Relaxed structures: P4/mmm MnPt(001) on Fm-3m Co2FeAl(100)

1 cell of MnPt(001) on 1 of Co2FeAl(100), with [1-10] along [011]; the film is strained by −0.1% and −0.1% in the plane and +0.1% along its normal. The learned potential PET-MAD placed the film on the substrate, for up to three pairs of terminations. DFT then relaxed up to 6 Å on each side of the interface, with the rest of the substrate held and the rest of the film rigid, and the same atoms of each slab alone.

The interface (5 Al, 10 Co, 5 Fe, 8 Mn and 8 Pt atoms), relaxed in r2SCAN+rVV10:
36
Lattice="3.9907 0 0 0 3.9907 0 0 0 40.32" pbc="T T F"
Co 1.995 0 6.637
Co 0 1.995 6.637
Fe 0 0 8.048
Al 1.995 1.995 8.048
Co 1.995 0 9.459
Co 0 1.995 9.459
Al 0 0 10.87
Fe 1.995 1.995 10.87
Co 1.995 0 12.281
Co 0 1.995 12.281
Fe 0 0 13.691
Al 1.995 1.995 13.691
Co 1.996 0 15.119
Co 0 1.995 15.115
Al 0.001 0 16.519
Fe 1.996 1.995 16.516
Co 0.001 1.995 17.973
Co 1.996 3.99 17.994
Al 1.996 1.995 19.345
Fe 0.001 3.99 19.314
Mn 0.002 1.995 21.17
Mn 1.997 3.99 21.162
Pt 0.002 3.99 22.947
Pt 1.997 1.995 22.967
Mn 0.002 1.995 24.807
Mn 1.998 3.99 24.802
Pt 1.998 1.995 26.63
Pt 0.002 3.99 26.63
Mn 0.002 1.995 28.457
Mn 1.998 3.99 28.457
Pt 1.998 1.995 30.284
Pt 0.002 3.99 30.284
Mn 0.002 1.995 32.111
Mn 1.998 3.99 32.111
Pt 1.998 1.995 33.938
Pt 0.002 3.99 33.938

The strained slab of P4/mmm MnPt(001) alone (8 Mn and 8 Pt atoms), relaxed in r2SCAN+rVV10:
16
Lattice="3.9907 0 0 0 3.9907 0 0 0 25.92" pbc="T T F"
Mn 3.99 1.99 6.562
Mn 1.994 3.986 6.562
Pt 1.994 1.99 8.358
Pt 3.99 3.986 8.358
Mn 3.99 1.99 10.225
Mn 1.994 3.986 10.225
Pt 1.994 1.99 12.046
Pt 3.99 3.986 12.046
Mn 3.99 1.99 13.873
Mn 1.994 3.986 13.873
Pt 1.994 1.99 15.701
Pt 3.99 3.986 15.701
Mn 3.99 1.99 17.528
Mn 1.994 3.986 17.528
Pt 1.994 1.99 19.355
Pt 3.99 3.986 19.355

The interface (5 Al, 10 Co, 5 Fe, 8 Mn and 8 Pt atoms), relaxed in r2SCAN+rVV10:
36
Lattice="3.9907 0 0 0 3.9907 0 0 0 40.32" pbc="T T F"
Al 0 0 6.623
Fe 1.995 1.995 6.623
Co 1.995 0 8.034
Co 0 1.995 8.034
Fe 0 0 9.445
Al 1.995 1.995 9.445
Co 1.995 0 10.856
Co 0 1.995 10.856
Al 0 0 12.267
Fe 1.995 1.995 12.267
Co 1.995 0 13.677
Co 0 1.995 13.677
Fe 3.99 0 15.092
Al 1.995 1.996 15.095
Co 1.995 0.001 16.507
Co 3.989 1.996 16.507
Al 3.99 0.001 17.919
Fe 1.993 1.998 17.933
Co 1.995 0.003 19.319
Co 3.987 1.996 19.319
Mn 3.988 0.002 20.832
Mn 1.992 1.998 20.905
Pt 1.992 0.003 22.684
Pt 3.987 1.998 22.684
Mn 3.986 0.004 24.509
Mn 1.991 1.999 24.516
Pt 1.991 0.004 26.348
Pt 3.986 1.999 26.348
Mn 3.986 0.004 28.175
Mn 1.991 1.999 28.175
Pt 1.991 0.004 30.002
Pt 3.986 1.999 30.002
Mn 3.986 0.004 31.829
Mn 1.991 1.999 31.829
Pt 1.991 0.004 33.656
Pt 3.986 1.999 33.656
